Relaxed structures: Ia-3d Y3Al5O12(110) on I4/mmm Bi2O2Se(103)

1 cell of Y3Al5O12(110) on 3 of Bi2O2Se(103), with [1-11] along [3-3-1]; the film is strained by −0.3% and −2.7% in the plane and +1.1% along its normal. The learned potential PET-MAD placed the film on the substrate, for up to three pairs of terminations. DFT then relaxed up to 6 Å on each side of the interface, with the rest of the substrate held and the rest of the film rigid, and the same atoms of each slab alone.

The interface (50 Al, 48 Bi, 168 O, 24 Se and 30 Y atoms), relaxed in r2SCAN+rVV10:
320
Lattice="-5.8267 -8.4443 0 5.8267 -8.4443 0 0 0 57.6" pbc="T T F"
O -1.971 -10.204 6.876
O 1.914 -10.204 6.876
O -0.029 -1.759 6.876
Bi -1.965 -12.443 7.405
Bi 1.919 -12.443 7.405
Bi -0.023 -3.998 7.405
Se -0.012 -14.897 7.67
Bi -3.964 -9.367 7.709
Bi -0.08 -9.367 7.709
Bi 3.804 -9.367 7.709
Se -1.955 -6.453 7.67
Se 1.93 -6.453 7.67
O -0.02 -11.511 8.214
O -1.963 -3.067 8.214
O 1.922 -3.067 8.214
O -1.952 -12.75 9.6
O 1.933 -12.75 9.6
O -0.009 -4.306 9.6
Bi -3.889 -6.596 10.003
Bi -0.004 -6.596 10.003
Bi 3.88 -6.596 10.003
Se -1.916 -9.255 10.233
Se 1.968 -9.255 10.233
Se 0.026 -0.81 10.233
Bi -0.011 -11.906 10.553
Bi -1.953 -3.462 10.553
Bi 1.931 -3.462 10.553
O -0.008 -14.091 11.021
O -1.95 -5.647 11.021
O 1.934 -5.647 11.021
O -3.885 -7.039 12.385
O 0 -7.039 12.385
O 3.885 -7.039 12.385
Bi -3.884 -9.292 12.92
Bi 0 -9.292 12.92
Bi 3.885 -9.292 12.92
Se -1.942 -11.931 13.088
Se 1.942 -11.931 13.088
Se 0 -3.487 13.088
Bi 0 -14.57 13.255
Bi -1.942 -6.126 13.255
Bi 1.942 -6.126 13.255
O 0 -16.823 13.791
O -1.942 -8.379 13.791
O 1.942 -8.379 13.791
O -3.884 -9.719 15.196
O 0 -9.719 15.196
O 3.885 -9.719 15.196
Bi 0 -11.972 15.732
Bi -1.942 -3.528 15.732
Bi 1.942 -3.528 15.732
Se -3.884 -6.167 15.899
Se 0 -6.167 15.899
Se 3.885 -6.167 15.899
Bi -1.942 -8.806 16.067
Bi 1.942 -8.806 16.067
Bi 0 -0.362 16.067
O -1.942 -11.059 16.602
O 1.942 -11.059 16.602
O 0 -2.615 16.602
O 0 -12.4 18.008
O -1.942 -3.955 18.008
O 1.942 -3.955 18.008
Bi 0 -14.653 18.543
Bi -1.942 -6.208 18.543
Bi 1.942 -6.208 18.543
Se -3.884 -8.848 18.711
Se 0 -8.848 18.711
Se 3.885 -8.848 18.711
Bi -1.942 -11.487 18.878
Bi 1.942 -11.487 18.878
Bi 0 -3.042 18.878
O -1.942 -13.74 19.414
O 1.942 -13.74 19.414
O 0 -5.295 19.414
O 0 -15.08 20.819
O -1.942 -6.636 20.819
O 1.942 -6.636 20.819
Bi -1.942 -8.889 21.355
Bi 1.942 -8.889 21.355
Bi 0 -0.444 21.355
Se 0 -11.528 21.522
Se -1.942 -3.084 21.522
Se 1.942 -3.084 21.522
Bi -3.885 -5.723 21.69
Bi 0 -5.723 21.69
Bi 3.885 -5.723 21.69
O -3.884 -7.976 22.225
O 0 -7.976 22.225
O 3.885 -7.976 22.225
O 1.891 -9.368 23.63
O -1.959 -9.333 23.551
O 0.053 -0.861 23.647
Bi -1.918 -11.475 23.999
Bi 0.113 -3.041 24.146
Se -0.006 -14.342 24.233
Bi 1.827 -11.584 24.237
Se -1.983 -5.817 24.309
Bi -0.041 -8.477 24.539
Bi 3.869 -8.302 24.463
Bi -3.872 -8.114 24.488
Se 1.975 -5.844 24.476
O 3.891 -10.737 24.816
O -0.116 -10.739 25.031
O -3.696 -10.68 25.185
O 0.152 -3.553 26.366
O 1.937 -12.079 26.663
Bi -0.022 -5.632 26.878
Bi 3.908 -10.978 27.035
Se 1.762 -8.706 26.991
Se -0.041 -16.784 27.061
Se -1.93 -8.518 27.079
Bi -3.827 -10.423 27.344
Bi -3.553 -5.829 27.62
Bi 0.199 -11.358 27.917
O -1.697 -4.634 27.999
Bi 3.547 -5.793 28.125
O 0.082 -13.582 28.207
O -2.423 -11.977 28.369
O 1.344 -5.562 28.597
O 3.466 -10.111 29.217
Al 2.183 -8.88 29.331
O 3.315 -7.539 29.671
O 1.283 -11.689 29.759
Y 5.165 -8.835 29.75
O -3.279 -5.707 29.781
Al -2.314 -11.925 30.173
Al 0.593 -5.408 30.217
O -1.822 -13.637 30.251
Y -2.217 -3.675 30.317
O 0.065 -3.719 30.287
Y 0.496 -13.741 30.498
O 1.008 -9.068 30.547
O -1.069 -10.831 30.603
O -0.691 -6.514 30.615
O -3.015 -8.353 30.667
O -0.488 -15.71 31.211
Al -2.426 -6.762 31.21
Al 0.624 -10.713 31.324
O -3.508 -11.537 31.397
Al 3.484 -6.634 31.403
O -1.02 -1.781 31.377
O 1.767 -5.913 31.474
Al 0.592 -2.591 31.632
O 2.352 -11.049 32.029
O 0.233 -12.45 32.245
Y -2.321 -9.704 32.195
O -4.07 -6.316 32.155
O -1.95 -4.858 32.209
Y 0.5 -7.629 32.297
O -4.699 -9.405 32.406
O 2.991 -8.157 32.355
Al 3.504 -9.837 32.491
Al -5.108 -7.679 32.467
O 0.003 -9.804 32.865
O -1.725 -7.576 32.872
O 3.912 -5.794 33.025
O 0.286 -3.319 33.206
Al -0.84 -12.936 33.539
Y 2.078 -12.935 33.534
Al -0.868 -4.592 33.55
Y 2.096 -4.567 33.6
O -1.96 -11.696 33.974
O 0.252 -5.851 33.96
O 0.041 -16.076 34.106
O 4.114 -9.876 34.135
Al 0.59 -9.771 34.534
Al -2.284 -7.705 34.543
O -2.895 -9.348 34.585
O 1.226 -8.134 34.591
Y 3.522 -7.71 34.582
Y 0.65 -1.342 34.623
O 0.239 -13.395 34.832
O 1.784 -11.018 34.928
O -1.93 -4.114 34.852
O -3.468 -6.461 34.951
O 2.36 -5.931 35.475
O 1.791 -3.126 35.476
Al 0.619 -15.082 35.649
Al -2.294 -10.862 35.65
Al 3.532 -10.86 35.65
Al 0.619 -6.639 35.649
O -0.554 -10.153 35.825
O -1.122 -7.348 35.823
O 4.708 -6.829 36.359
O -0.556 -2.225 36.357
O 3.157 -9.172 36.481
O -4.831 -8.325 36.482
O -1.694 -12.373 36.671
Y 0.617 -11.909 36.719
Y -2.294 -5.591 36.719
Al 3.532 -5.58 36.733
O 0.02 -5.127 36.669
Al 0.619 -3.475 36.733
O 1.207 -14.078 37.185
O 2.947 -11.863 37.185
O -2.657 -10.043 37.349
O 0.98 -7.458 37.348
Al -3.753 -8.751 37.794
Y -0.838 -8.75 37.789
Al 2.077 -8.75 37.794
Y 4.99 -8.749 37.789
O 0.982 -10.045 38.234
O -2.656 -7.456 38.234
O 2.938 -5.64 38.395
O 1.211 -3.415 38.396
Al 0.625 -14.024 38.85
Al -2.299 -3.475 38.85
O 0.024 -12.376 38.917
Y -2.294 -11.91 38.865
Y 0.619 -5.59 38.865
O -1.699 -5.124 38.916
O -4.842 -9.173 39.101
O 3.166 -8.326 39.101
O -0.555 -15.265 39.223
O -1.12 -2.234 39.225
O -1.121 -10.159 39.757
O -0.554 -7.341 39.758
Al 0.62 -10.86 39.932
Al -2.294 -6.639 39.932
Al 3.533 -6.639 39.933
Al 0.619 -2.417 39.932
O 2.361 -11.563 40.109
O -4.035 -5.939 40.108
O -3.469 -11.043 40.641
O 1.793 -6.455 40.64
O -1.928 -13.395 40.765
O 0.253 -4.104 40.765
O 1.215 -9.345 40.949
O -2.89 -8.154 40.949
Al -2.289 -9.803 41.016
Y 3.531 -9.812 41
Y -5.207 -7.689 41.001
Al 0.614 -7.696 41.017
O 4.126 -7.636 41.469
O 0.025 -1.418 41.471
O 0.257 -11.677 41.631
O -1.932 -5.823 41.631
Al -0.839 -12.971 42.072
Y 2.075 -12.971 42.075
Al -0.836 -4.528 42.072
Y 2.077 -4.526 42.077
O 0.257 -14.263 42.517
O -1.931 -3.237 42.52
O -1.708 -9.858 42.681
O 0.033 -7.642 42.683
Y 0.621 -9.813 43.147
Y -2.296 -7.687 43.146
Al 3.534 -7.697 43.132
Al 0.617 -1.358 43.133
O 2.933 -9.348 43.196
O -4.609 -8.15 43.195
O -1.918 -12.548 43.386
O 0.243 -4.952 43.384
O 2.357 -6.448 43.506
O 1.795 -2.605 43.507
O 1.791 -11.57 44.043
O -3.466 -5.931 44.042
Al 0.619 -15.083 44.216
Al -2.294 -10.86 44.216
Al 3.532 -10.862 44.216
Al 0.619 -6.638 44.216
O 4.705 -7.348 44.39
O -0.554 -1.709 44.392
O -0.556 -10.669 44.924
O -1.118 -6.829 44.925
O -2.67 -9.172 45.047
O 0.996 -8.324 45.048
Y 0.667 -3.486 45.248
O 0.001 -13.573 45.258
Al 0.606 -11.918 45.295
Al -2.307 -5.599 45.335
Y 3.543 -5.595 45.33
O -1.632 -3.951 45.302
O -2.873 -11.878 45.771
O 3.153 -10.074 45.87
O -4.871 -7.486 45.879
O 1.157 -5.577 45.853
Al -3.767 -8.751 46.307
Al 2.055 -8.8 46.346
Y 4.989 -8.787 46.263
Y -0.836 -8.713 46.415
O 3.211 -7.541 46.715
O 0.997 -1.659 46.71
O 1.214 -11.814 46.927
O -2.973 -5.657 46.962
Y 3.423 -11.865 47.39
Y 0.546 -13.924 47.518
O -1.752 -13.621 47.539
Al -2.308 -11.932 47.492
Al 0.689 -5.652 47.581
O 0.984 -9.149 47.654
O -2.816 -8.313 47.695
O -1.145 -10.633 47.761
O -0.607 -6.806 47.82
O 0.037 -4.033 48.132
O -1.057 -1.711 48.186
O -0.534 -15.811 48.276
Al 3.48 -6.954 48.431
Al 0.731 -2.296 48.406
Al 0.557 -10.73 48.587
Al -2.329 -6.658 48.557
O 1.881 -6.28 48.647
O -3.462 -11.43 48.686
O 2.338 -10.902 49.199
O -2.162 -4.92 49.231
O 0.353 -12.5 49.267
Al -5.105 -7.849 49.342
O -4.147 -6.434 49.426
Y -2.222 -9.689 49.569
Al 3.773 -9.936 49.664
O -4.698 -9.446 49.673
O 3.297 -8.248 49.743
Y 0.465 -7.58 49.862
O -1.787 -7.655 49.972
Al -0.651 -4.347 49.992
O -0.093 -9.813 50.052
Y 2.034 -12.723 50.399
O -1.331 -2.832 50.643
O 0.151 -5.624 50.746

The strained slab of Ia-3d Y3Al5O12(110) alone (50 Al, 120 O and 30 Y atoms), relaxed in r2SCAN+rVV10:
200
Lattice="-5.8267 -8.4443 0 5.8267 -8.4443 0 0 0 35.84" pbc="T T F"
O 3.394 -10.1 6.966
Al 2.199 -9.045 7.64
Y 5.045 -8.851 7.705
O 3.238 -7.664 7.79
O 1.196 -11.736 8.023
O -3.095 -5.554 7.99
O -1.696 -13.648 8.322
Y 3.368 -11.991 8.336
O 0.045 -3.744 8.317
Y 0.631 -13.739 8.539
O 0.904 -9.1 8.688
Al 0.361 -5.383 8.691
Al -2.167 -12.102 8.788
O -1.243 -10.695 8.81
O -0.712 -6.683 8.789
O -3.427 -8.118 9.118
O -0.445 -15.794 9.196
O -1.076 -1.746 9.346
Al 0.521 -10.765 9.435
Al -2.474 -6.56 9.415
Al 3.529 -6.648 9.394
O 1.76 -5.93 9.539
O -3.564 -11.633 9.665
Al 0.523 -2.613 9.746
O 2.342 -10.999 10.192
O 0.122 -12.425 10.333
O -4.165 -6.134 10.348
O -1.906 -4.861 10.305
Y -2.406 -9.642 10.406
O 2.996 -8.146 10.45
Al -4.926 -7.739 10.375
Y 0.528 -7.699 10.481
Al 3.534 -9.813 10.605
O -4.771 -9.533 10.576
O -0.033 -9.811 11.022
O -1.736 -7.549 11.033
O 3.868 -5.786 11.1
O 0.211 -3.361 11.305
Al -0.858 -12.972 11.665
Y 2.048 -12.863 11.651
Al -0.9 -4.629 11.703
Y 2.071 -4.54 11.762
O 0.108 -16.073 12.139
O -1.961 -11.702 12.105
O 0.253 -5.867 12.082
O 4.127 -9.862 12.247
Al 0.595 -9.767 12.673
O -2.895 -9.336 12.717
O 1.248 -8.136 12.715
Al -2.298 -7.684 12.695
Y 3.571 -7.675 12.657
Y 0.628 -1.302 12.749
O 0.234 -13.381 12.959
O -1.95 -4.113 12.984
O 1.789 -11.002 13.069
O -3.462 -6.437 13.098
O 2.365 -5.926 13.6
O 1.796 -3.121 13.601
Al 0.624 -15.077 13.773
Al -2.29 -10.856 13.774
Al 3.537 -10.855 13.774
Al 0.624 -6.634 13.773
O -0.549 -10.148 13.949
O -1.117 -7.343 13.948
O -1.114 -15.268 14.483
O -0.551 -2.22 14.482
O 3.161 -9.167 14.605
O -4.826 -8.319 14.606
O -1.689 -12.368 14.796
Y 0.622 -11.904 14.843
Y -2.289 -5.586 14.843
O 0.024 -5.122 14.793
Al 3.536 -5.575 14.857
Al 0.623 -3.47 14.857
O 1.212 -14.073 15.309
O 2.952 -11.857 15.309
O -2.652 -10.038 15.474
O 0.985 -7.453 15.472
Al -3.748 -8.746 15.918
Y -0.833 -8.745 15.914
Al 2.081 -8.745 15.918
Y 4.994 -8.743 15.913
O 0.986 -10.04 16.359
O -2.651 -7.451 16.359
O 2.943 -5.635 16.519
O 1.216 -3.41 16.52
Al 0.629 -14.019 16.974
O 0.029 -12.371 17.042
Y -2.289 -11.905 16.989
Y 0.624 -5.585 16.989
O -1.694 -5.119 17.04
Al -2.294 -3.47 16.974
O -4.838 -9.168 17.225
O 3.171 -8.321 17.225
O -0.55 -15.26 17.347
O -1.116 -2.229 17.35
O -1.116 -10.154 17.881
O -0.549 -7.335 17.882
Al 0.624 -10.855 18.057
Al -2.289 -6.634 18.057
Al 3.538 -6.634 18.057
Al 0.624 -2.412 18.057
O 2.365 -11.558 18.233
O -4.03 -5.933 18.232
O -3.464 -11.038 18.766
O 1.798 -6.45 18.765
O -1.924 -13.39 18.889
O 0.258 -4.098 18.889
Al -2.284 -9.798 19.14
Y 3.536 -9.806 19.124
O 1.22 -9.339 19.073
O -2.885 -8.149 19.073
Y -5.203 -7.684 19.125
Al 0.619 -7.691 19.142
O 4.131 -7.631 19.594
O 0.03 -1.413 19.595
O 0.262 -11.672 19.755
O -1.927 -5.818 19.755
Al -0.834 -12.966 20.197
Y 2.08 -12.966 20.199
Al -0.831 -4.523 20.196
Y 2.081 -4.521 20.201
O 0.262 -14.258 20.641
O -1.927 -3.232 20.644
O -1.703 -9.853 20.805
O 0.038 -7.637 20.807
Y 0.625 -9.808 21.271
O 2.938 -9.343 21.32
O -4.605 -8.145 21.319
Y -2.291 -7.682 21.27
Al 3.539 -7.692 21.256
Al 0.622 -1.353 21.257
O -1.913 -12.543 21.51
O 0.248 -4.947 21.508
O -4.027 -11.045 21.632
O 2.362 -6.443 21.63
O 1.796 -11.565 22.167
O -3.462 -5.926 22.166
Al 0.624 -15.078 22.34
Al -2.29 -10.855 22.341
Al 3.537 -10.857 22.341
Al 0.624 -6.633 22.34
O 4.709 -7.343 22.514
O -0.549 -1.704 22.516
O -0.551 -10.664 23.048
O -1.114 -6.823 23.049
O -2.666 -9.167 23.171
O 1.001 -8.319 23.173
O 0.006 -13.568 23.382
Al 0.611 -11.913 23.42
O -1.627 -3.945 23.426
Y 0.671 -3.481 23.372
Al -2.302 -5.594 23.459
Y 3.548 -5.59 23.454
O -2.868 -11.873 23.895
O 3.158 -10.069 23.994
O -4.866 -7.481 24.003
O 1.162 -5.572 23.978
Y 4.994 -8.781 24.387
Al -3.762 -8.746 24.431
Al 2.059 -8.794 24.471
Y -0.832 -8.708 24.539
O 3.216 -7.536 24.839
O 1.002 -1.654 24.834
O 1.219 -11.809 25.052
O -2.969 -5.652 25.086
Y 3.428 -11.86 25.514
Y 0.55 -13.918 25.643
Al -2.303 -11.927 25.616
O -1.748 -13.616 25.663
Al 0.694 -5.647 25.705
O 0.989 -9.144 25.778
O -2.811 -8.308 25.82
O -1.141 -10.628 25.885
O -0.602 -6.801 25.944
O 0.042 -4.028 26.256
O -1.052 -1.706 26.31
O -0.529 -15.806 26.4
Al 0.736 -2.291 26.53
Al 3.484 -6.949 26.555
Al 0.562 -10.725 26.711
Al -2.324 -6.653 26.681
O -3.457 -11.425 26.811
O 1.885 -6.275 26.771
O 2.343 -10.897 27.323
O 0.357 -12.495 27.391
O -2.157 -4.915 27.355
Al -5.1 -7.844 27.466
O -4.142 -6.429 27.551
Y -2.218 -9.684 27.693
Al 3.778 -9.931 27.788
O -4.694 -9.441 27.797
O 3.301 -8.243 27.867
Y 0.469 -7.574 27.986
O -1.783 -7.649 28.096
Al -0.646 -4.342 28.116
O -0.088 -9.808 28.176
Y 2.038 -12.718 28.523
O -1.327 -2.826 28.767
O 0.156 -5.619 28.87
